Relaxed surfaces of Pt2SiAl3 (Pn-3m)

Miller indices refer to the conventional cell with roughly a = 5.8 Å. A slab's termination, or an adsorbate's site, needn't be the most stable one. Unless it was free, the lattice is the bulk crystal's, which may come from another functional.

A (111) slab (24 Al, 16 Pt and 8 Si atoms), relaxed in PBEsol:
48
Lattice="8.259 0 0 4.1295 7.1525 0 0 0 26.021" pbc="T T F"
Al 6.196 3.577 7.287
Al 10.322 3.577 7.287
Al 8.259 7.151 7.287
Si 0 0 7.399
Pt 2.056 1.187 7.967
Pt 6.203 1.187 7.967
Pt 4.13 4.778 7.967
Pt 8.259 4.768 8.058
Si 4.13 2.384 8.759
Al 8.259 2.386 8.816
Al 6.196 5.96 8.816
Al 10.322 5.96 8.816
Al 2.059 1.189 10.47
Al 6.2 1.189 10.47
Al 4.13 4.775 10.47
Si 8.259 4.768 10.545
Pt 4.13 2.384 11.293
Pt 8.259 2.375 11.342
Pt 6.186 5.965 11.342
Pt 10.332 5.965 11.342
Si 0 0 12.154
Al 4.13 0.008 12.154
Al 2.072 3.572 12.154
Al 6.187 3.572 12.154
Si 4.13 2.384 13.867
Al 8.259 2.376 13.868
Al 6.187 5.965 13.868
Al 10.331 5.965 13.868
Pt 0 0 14.728
Pt 4.13 0.009 14.679
Pt 2.073 3.572 14.679
Pt 6.186 3.572 14.679
Si 8.259 4.768 15.477
Al 2.07 1.195 15.551
Al 6.189 1.195 15.551
Al 4.13 4.762 15.551
Al 6.196 3.577 17.205
Al 10.322 3.577 17.205
Al 8.259 7.151 17.205
Si 0 0 17.262
Pt 8.259 4.768 17.963
Pt 2.073 1.197 18.054
Pt 6.186 1.197 18.054
Pt 4.13 4.759 18.054
Si 4.13 2.384 18.622
Al 8.259 2.386 18.734
Al 6.196 5.96 18.734
Al 10.322 5.96 18.734

A (221) slab (36 Al, 24 Pt and 12 Si atoms), relaxed in PBEsol with the first 28 atoms held:
72
Lattice="8.259 0 0 4.1295 12.3885 0 0 0 25.9" pbc="T T F"
Al 2.065 1.377 11.003
Al 6.194 1.377 11.003
Al 4.13 7.571 11.003
Si 8.259 7.571 11.003
Pt 4.13 2.753 11.49
Pt 8.259 2.753 11.49
Al 2.065 4.13 11.977
Al 6.194 4.13 11.977
Si 4.13 10.324 11.977
Al 8.259 10.324 11.977
Pt 6.194 11.7 12.463
Pt 10.324 11.7 12.463
Si 4.13 0.688 12.95
Al 8.259 0.688 12.95
Al 6.194 6.883 12.95
Al 10.324 6.883 12.95
Pt 4.13 8.259 13.437
Pt 8.259 8.259 13.437
Al 4.13 3.441 13.923
Si 8.259 3.441 13.923
Al 6.194 9.636 13.923
Al 10.324 9.636 13.923
Pt 2.065 4.818 14.41
Pt 6.194 4.818 14.41
Al 2.065 0 14.897
Al 6.194 0 14.897
Si 4.13 6.194 14.897
Al 8.259 6.194 14.897
Al 2.071 2.833 7.33
Al 6.185 2.832 7.329
Pt 8.257 4.106 7.713
Pt 4.128 4.199 7.758
Al 2.047 5.562 8.064
Al 6.207 5.562 8.065
Al 4.128 11.737 8.256
Si 8.259 11.775 8.384
Pt 2.068 0.688 8.599
Pt 6.19 0.689 8.6
Si 8.258 2.027 9.064
Al 4.129 2.077 9.056
Al 6.201 8.287 9.086
Al 10.319 8.287 9.085
Pt 4.129 9.634 9.596
Pt 8.259 9.629 9.564
Al 6.194 10.989 10.036
Al 10.324 10.99 10.036
Al 8.259 4.84 10.054
Si 4.13 4.855 10.093
Pt 2.068 6.197 10.515
Pt 6.19 6.197 10.516
Pt 4.13 1.376 15.334
Pt 8.259 1.386 15.328
Al 2.061 2.731 15.844
Al 6.197 2.731 15.845
Al 4.131 8.956 15.885
Si 8.26 8.964 15.899
Pt 6.204 10.343 16.365
Pt 10.315 10.342 16.365
Si 4.129 11.645 16.732
Al 2.059 5.408 16.872
Al 6.204 5.406 16.874
Al 8.259 11.725 16.884
Pt 4.131 6.803 17.264
Pt 8.26 6.79 17.307
Al 6.211 8.168 17.581
Al 10.31 8.169 17.583
Al 8.263 1.827 17.814
Si 4.133 2.015 17.778
Pt 2.051 3.292 18.232
Pt 6.213 3.289 18.234
Si 8.262 4.602 18.47
Al 4.131 4.646 18.56

A (110) slab (18 Al, 12 Pt and 6 Si atoms), relaxed in PBEsol with the first 12 atoms held:
36
Lattice="5.84 0 0 0 8.259 0 0 0 24.5438" pbc="T T F"
Al 1.46 0 11.24
Si 4.38 0 11.24
Pt 2.92 2.065 11.24
Si 1.46 4.13 11.24
Al 4.38 4.13 11.24
Pt 2.92 6.194 11.24
Pt 0 0 13.304
Al 1.46 2.065 13.304
Al 4.38 2.065 13.304
Pt 0 4.13 13.304
Al 1.46 6.194 13.304
Al 4.38 6.194 13.304
Al 4.359 0 7.145
Al 1.481 4.13 7.145
Pt 2.92 2.065 7.155
Pt 2.92 6.194 7.155
Si 1.619 0 7.264
Si 4.221 4.13 7.264
Pt 0.01 0 9.16
Al 1.471 2.072 9.179
Al 4.369 2.057 9.179
Pt 5.83 4.13 9.16
Al 1.471 6.187 9.179
Al 4.369 6.202 9.179
Si 1.492 0 15.333
Si 4.348 4.13 15.333
Al 4.381 0 15.356
Pt 2.92 2.065 15.391
Al 1.459 4.13 15.356
Pt 2.92 6.194 15.391
Pt 0.058 0 17.308
Pt 5.782 4.13 17.308
Al 4.426 2.043 17.402
Al 1.414 2.086 17.402
Al 1.414 6.173 17.402
Al 4.426 6.216 17.402
